Relaxed structures from a DFT study of gaseous GaMeBr2; name: dibromo(methyl)gallium

They can include metastable forms and fragments. An ion may have rearranged or come apart. Learned potentials proposed many of the starting structures.

The neutral form of GaMeBr2 (2 Br, 1 C, 1 Ga and 3 H atoms, singlet), relaxed in ωB97X-D3(BJ):
7
pbc="F F F"
Ga 0.488 0.42 0.654
C -0.526 -0.482 -0.737
H -1.398 0.123 -0.992
H 0.084 -0.619 -1.63
H -0.877 -1.45 -0.375
Br 2.401 1.578 0.25
Br -0.171 0.43 2.83

The cation of GaMeBr2 (2 Br, 1 C, 1 Ga and 3 H atoms, charge +1, doublet), relaxed in ωB97X-D3(BJ):
7
pbc="F F F"
Ga 0.375 0.318 0.539
C -0.603 -0.531 -0.877
H -1.328 0.184 -1.27
H 0.092 -0.825 -1.664
H -1.122 -1.402 -0.477
Br 2.31 1.55 0.92
Br 0.277 0.706 2.829

The anion of GaMeBr2 (2 Br, 1 C, 1 Ga and 3 H atoms, charge -1, doublet), relaxed in ωB97X-D3(BJ):
7
pbc="F F F"
Ga 0.872 -0.297 0.726
C -0.52 -0.397 -0.723
H -1.055 0.557 -0.748
H -0.051 -0.566 -1.695
H -1.232 -1.2 -0.518
Br 2.303 1.604 0.185
Br -0.317 0.298 2.773
